Relaxed crystal structures

Li4Mo3O8 (C2), relaxed in r2SCAN+U:
{"group": "C2", "cell": {"a": 10.38, "b": 5.984, "c": 6.272, "beta": 123.73}, "sites": [["Li", "2a", 0, 0, 0], ["Li", "2b", 0, 0.4588, 0.5], ["Li", "4c", 0.1438, 0.9846, 0.424], ["Mo", "2a", 0, 0.4955, 0], ["Mo", "4c", 0.242, 0.7296, 0.991], ["O", "4c", 0.0092, 0.7386, 0.7822], ["O", "4c", 0.0217, 0.2542, 0.7959], ["O", "4c", 0.2419, 0.4796, 0.2253], ["O", "4c", 0.2436, 0.9844, 0.2134]]}

MgMo2O4 (Fd-3m), relaxed in r2SCAN:
{"group": "Fd-3m", "origin": 2, "cell": {"a": 8.662}, "sites": [["Mg", "8a", 0.125, 0.125, 0.125], ["Mo", "16d", 0.5, 0.5, 0.5], ["O", "32e", 0.2547, 0.2547, 0.2547]]}

MnMoO4 (P2/c), relaxed in r2SCAN+U:
{"group": "P2/c", "cell": {"a": 4.803, "b": 5.765, "c": 4.958, "beta": 90.62}, "sites": [["Mn", "2e", 0, 0.1867, 0.25], ["Mo", "2f", 0.5, 0.6864, 0.25], ["O", "4g", 0.248, 0.1242, 0.6015], ["O", "4g", 0.2874, 0.3966, 0.0542]]}

CaMo2O4 (Fd-3m), relaxed in r2SCAN+U:
{"group": "Fd-3m", "origin": 2, "cell": {"a": 9.142}, "sites": [["Ca", "8a", 0.125, 0.125, 0.125], ["Mo", "16d", 0.5, 0.5, 0.5], ["O", "32e", 0.2656, 0.2656, 0.2656]]}
